Relaxed crystal structures

YAgPb (P-62m), relaxed in r2SCAN:
{"group": "P-62m", "cell": {"a": 7.528, "c": 4.513}, "sites": [["Y", "3f", 0.424, 0, 0], ["Ag", "3g", 0.7527, 0, 0.5], ["Pb", "1a", 0, 0, 0], ["Pb", "2d", "1/3", "2/3", 0.5]]}

Cs4Pb5 (I4), relaxed in r2SCAN:
{"group": "I4", "cell": {"a": 10.778, "c": 8.079}, "sites": [["Cs", "8c", 0.2929, 0.074, 0.484], ["Pb", "8c", 0.1909, 0.0644, -0.0552], ["Pb", "2a", 0, 0, 0.2229]]}

K6Tl2Pb7 (P1), relaxed in r2SCAN:
{"group": "P1", "cell": {"a": 9.836, "b": 10.167, "c": 9.358, "alpha": 119.77, "beta": 92.72, "gamma": 119.26}, "sites": [["K", "1a", 0.5, 0.75, 0.25], ["K", "1a", 0.9379, 0.6314, 0.1016], ["K", "1a", 0.6306, 0.4279, 0.3143], ["K", "1a", 0.3935, 0.3719, 0.6482], ["K", "1a", 0.3299, 0.8587, 0.7353], ["K", "1a", 0.9178, 0.3022, 0.511], ["Tl", "1a", 0.1756, 0.3855, 0.2697], ["Tl", "1a", 0.6788, 0.8338, 0.6749], ["Pb", "1a", 0.3194, 0.2587, 0.9595], ["Pb", "1a", 0.0125, 0.9296, 0.5918], ["Pb", "1a", 0.0374, 0.2906, 0.8644], ["Pb", "1a", 0.8256, 0.9207, 0.0751], ["Pb", "1a", 0.1964, 0.0413, 0.1247], ["Pb", "1a", 0.8949, 0.7017, 0.7522], ["Pb", "1a", 0.7955, 0.1925, 0.0484]]}

Cs6Tl2Pb3Sn4 (P1), relaxed in r2SCAN:
{"group": "P1", "cell": {"a": 10.473, "b": 10.75, "c": 9.859, "alpha": 119.39, "beta": 92.73, "gamma": 120.39}, "sites": [["Cs", "1a", 0.5, 0.75, 0.25], ["Cs", "1a", 0.9376, 0.6389, 0.1072], ["Cs", "1a", 0.6222, 0.4192, 0.3034], ["Cs", "1a", 0.3686, 0.3534, 0.6299], ["Cs", "1a", 0.3232, 0.8551, 0.7281], ["Cs", "1a", 0.9032, 0.3026, 0.5098], ["Tl", "1a", 0.1642, 0.3632, 0.2484], ["Tl", "1a", 0.687, 0.8394, 0.6829], ["Sn", "1a", 0.2849, 0.239, 0.9504], ["Sn", "1a", 0.0037, 0.9328, 0.6172], ["Pb", "1a", 0.0296, 0.2731, 0.8599], ["Pb", "1a", 0.8306, 0.925, 0.0642], ["Sn", "1a", 0.1718, 0.0337, 0.0916], ["Sn", "1a", 0.8901, 0.7234, 0.7606], ["Pb", "1a", 0.8059, 0.185, 0.0407]]}

Cs4Li2In2Pb7 (C2), relaxed in r2SCAN:
{"group": "C2", "cell": {"a": 17.923, "b": 9.071, "c": 8.865, "beta": 116.13}, "sites": [["Cs", "4c", 0.1288, 0, 0.7011], ["Cs", "4c", 0.2498, 0.9865, 0.2919], ["Li", "2a", 0, 0.1812, 0], ["Li", "2b", 0, 0.5529, 0.5], ["In", "4c", 0.1334, 0.6633, 0.9823], ["Pb", "2a", 0, 0.8734, 0], ["Pb", "4c", 0.0398, 0.381, 0.7959], ["Pb", "4c", 0.0735, 0.6675, 0.2951], ["Pb", "4c", 0.1372, 0.3856, 0.1919]]}

Cs4Na2Tl2Pb7 (C2), relaxed in r2SCAN:
{"group": "C2", "cell": {"a": 17.388, "b": 9.555, "c": 9.545, "beta": 116.58}, "sites": [["Cs", "4c", 0.123, 0, 0.736], ["Cs", "4c", 0.2438, 0.9992, 0.3155], ["Na", "2a", 0, 0.1816, 0], ["Na", "2b", 0, 0.545, 0.5], ["Tl", "4c", 0.152, 0.6813, 1.0074], ["Pb", "2a", 0, 0.8684, 0], ["Pb", "4c", 0.0538, 0.4097, 0.8274], ["Pb", "4c", 0.0674, 0.6784, 0.2779], ["Pb", "4c", 0.1389, 0.4122, 0.1977]]}

Cs4Na2Tl2Pb7 (P1), relaxed in r2SCAN:
{"group": "P1", "cell": {"a": 9.268, "b": 9.506, "c": 9.739, "alpha": 115.66, "beta": 105.35, "gamma": 103.84}, "sites": [["Cs", "1a", 0, 0, 0], ["Cs", "1a", 0.0022, 0.7091, 0.2704], ["Cs", "1a", 0.5873, 0.2461, 0.2382], ["Cs", "1a", 0.5939, 0.8644, 0.4694], ["Na", "1a", 0.304, 0.8501, 0.7374], ["Na", "1a", 0.7265, 0.4214, 0.7691], ["Tl", "1a", 0.0511, 0.3753, 0.89], ["Tl", "1a", 0.3652, 0.2315, 0.5295], ["Pb", "1a", 0.0024, 0.5412, 0.6577], ["Pb", "1a", 0.1967, 0.1263, 0.7273], ["Pb", "1a", 0.2116, 0.4562, 0.4419], ["Pb", "1a", 0.3123, 0.7366, 0.0044], ["Pb", "1a", 0.4706, 0.4804, 0.9812], ["Pb", "1a", 0.5264, 0.6586, 0.7869], ["Pb", "1a", 0.9791, 0.1731, 0.4658]]}
